Relaxed structures from a DFT study of SiH2(NHtBu)2 adsorbed on TiN(111), with a full layer of O in the places of the next N

They can include metastable forms and reference structures, such as a clean host or a free molecule. Learned potentials proposed many of the starting structures, and made any amorphous part.

A slab (C8H22N59O38SiTi76), relaxed in vdW-DF2 with the first 76 atoms held:
204
Lattice="13.3432 0 0 -6.6716 11.5556 0 0 0 33.8184" pbc="T T F"
O 1.756 0.203 5.124
O 7.023 0.811 5.124
O 12.289 1.419 5.124
O 4.214 2.027 5.124
O 9.48 2.636 5.124
O 1.405 3.243 5.124
O 6.671 3.852 5.124
O -1.405 4.46 5.124
O 3.862 5.069 5.124
O 9.13 5.676 5.124
O 1.054 6.285 5.124
O 6.321 6.893 5.124
O -1.756 7.5 5.124
O 3.511 8.109 5.124
O -4.564 8.717 5.124
O 0.702 9.326 5.124
O 5.97 9.933 5.124
O -2.107 10.542 5.124
O 3.16 11.15 5.124
Ti 3.511 0.406 6.098
Ti 8.778 1.014 6.098
Ti 0.702 1.622 6.098
Ti 5.97 2.23 6.098
Ti 11.236 2.838 6.098
Ti 3.16 3.446 6.098
Ti 8.427 4.055 6.098
Ti 0.351 4.663 6.098
Ti 5.618 5.271 6.098
Ti -2.457 5.879 6.098
Ti 2.809 6.487 6.098
Ti 8.076 7.096 6.098
Ti 0 7.703 6.098
Ti 5.267 8.312 6.098
Ti -2.809 8.92 6.098
Ti 2.458 9.529 6.098
Ti -5.618 10.136 6.098
Ti -0.352 10.745 6.098
Ti 4.916 11.353 6.098
N 0 0 7.348
N 5.268 0.609 7.348
N 10.534 1.216 7.348
N 2.458 1.824 7.348
N 7.725 2.433 7.348
N -0.352 3.041 7.348
N 4.916 3.649 7.348
N 10.183 4.257 7.348
N 2.107 4.866 7.348
N 7.373 5.473 7.348
N -0.702 6.082 7.348
N 4.564 6.69 7.348
N -3.511 7.299 7.348
N 1.756 7.906 7.348
N 7.023 8.515 7.348
N -1.054 9.123 7.348
N 4.214 9.73 7.348
N -3.862 10.339 7.348
N 1.405 10.947 7.348
Ti 1.756 0.203 8.597
Ti 7.023 0.811 8.597
Ti 12.289 1.419 8.597
Ti 4.214 2.027 8.597
Ti 9.48 2.636 8.597
Ti 1.405 3.243 8.597
Ti 6.671 3.852 8.597
Ti -1.405 4.46 8.597
Ti 3.862 5.069 8.597
Ti 9.13 5.676 8.597
Ti 1.054 6.285 8.597
Ti 6.321 6.893 8.597
Ti -1.756 7.5 8.597
Ti 3.511 8.109 8.597
Ti -4.564 8.717 8.597
Ti 0.702 9.326 8.597
Ti 5.97 9.933 8.597
Ti -2.107 10.542 8.597
Ti 3.16 11.15 8.597
N 3.509 0.401 9.84
N 8.778 1.014 9.847
N 0.704 1.621 9.846
N 5.973 2.23 9.844
N 3.158 3.447 9.846
N 8.431 4.054 9.841
N 0.353 4.665 9.847
N 5.615 5.27 9.847
N -2.459 5.88 9.847
N 2.807 6.492 9.843
N 8.076 7.094 9.847
N 5.263 8.309 9.848
N -2.808 8.92 9.845
N -5.623 10.131 9.85
N -0.353 10.746 9.846
N 4.918 11.353 9.849
N 11.242 2.837 9.852
N -0.002 7.703 9.851
N 2.455 9.533 9.853
Ti 0.002 0.008 11.094
Ti 5.255 0.622 11.084
Ti 10.529 1.211 11.088
Ti 2.471 1.821 11.088
Ti 7.724 2.445 11.091
Ti -0.338 3.043 11.1
Ti 4.914 3.639 11.078
Ti 10.185 4.259 11.082
Ti 2.117 4.877 11.089
Ti 7.368 5.458 11.085
Ti -0.708 6.074 11.086
Ti 4.554 6.681 11.099
Ti -3.511 7.304 11.086
Ti 1.753 7.908 11.084
Ti 7.013 8.505 11.097
Ti -1.052 9.131 11.094
Ti 4.218 9.734 11.083
Ti -3.867 10.333 11.079
Ti 1.396 10.953 11.104
N 1.747 0.204 12.349
N 7.028 0.802 12.347
N 4.219 2.035 12.346
N 1.395 3.24 12.345
N 6.665 3.851 12.348
N 9.131 5.675 12.346
N 6.322 6.901 12.345
N -2.1 10.535 12.347
N 12.289 1.415 12.358
N 9.479 2.629 12.355
N -1.403 4.462 12.358
N 3.865 5.066 12.354
N 1.057 6.28 12.357
N -1.757 7.499 12.352
N 3.513 8.106 12.359
N -4.561 8.718 12.354
N 0.702 9.323 12.358
N 5.966 9.93 12.359
N 3.162 11.152 12.36
Ti 3.508 0.385 13.547
Ti 6.013 2.173 13.526
Ti 3.095 3.44 13.516
Ti 5.654 5.33 13.541
Ti 11.245 2.837 13.609
Ti 8.44 4.049 13.619
Ti -2.448 5.865 13.637
Ti 8.087 7.086 13.625
Ti 0.006 7.709 13.614
Ti -2.818 8.913 13.649
Ti 2.456 9.524 13.616
Ti -5.607 10.122 13.624
Ti 4.916 11.344 13.632
Ti 8.8 1.014 13.668
Ti 0.699 1.6 13.664
Ti 0.346 4.67 13.655
Ti 2.805 6.487 13.665
Ti 5.265 8.317 13.665
Ti -0.354 10.732 13.655
O 0.007 0 14.583
O 5.266 0.609 14.596
O 10.533 1.215 14.581
O 2.455 1.825 14.591
O 7.722 2.439 14.592
O -0.334 3.038 14.577
O 10.173 4.26 14.576
O 2.113 4.862 14.582
O 7.379 5.463 14.552
O -0.705 6.08 14.576
O 4.563 6.679 14.585
O -3.511 7.296 14.576
O 1.759 7.898 14.575
O 7.019 8.503 14.576
O -1.062 9.127 14.579
O 4.216 9.726 14.579
O -3.858 10.339 14.575
O 1.395 10.958 14.578
O 4.914 3.643 14.839
H 3.294 1.97 16.232
H 4.758 1.313 16.308
Si 4.914 3.702 16.512
H 7.191 3.369 16.636
N 4.154 1.986 16.818
H 8.328 5.851 16.905
H 3.936 4.642 17.057
H 6.734 6.571 17.149
N 6.459 3.805 17.197
H -3.089 10.931 17.242
H 2.072 0.291 17.311
C 7.548 6.035 17.644
C 2.994 0.063 17.854
H 8.978 3.698 18.121
C 3.787 1.348 18.184
H 5.706 0.319 18.334
C 7.045 4.706 18.262
H 2.029 2.628 18.387
H 7.96 6.678 18.427
H -3.945 11.108 18.781
C 5.091 1.002 18.926
C 8.235 3.941 18.887
H 5.141 5.568 18.937
C 2.91 2.341 18.967
H 5.682 1.89 19.144
H 3.456 3.246 19.238
C 5.987 5.011 19.345
H 7.904 3.01 19.352
H 8.724 4.555 19.647
H 5.615 4.094 19.809
H 4.848 0.506 19.868
H 2.566 1.867 19.889
H 6.436 5.625 20.128
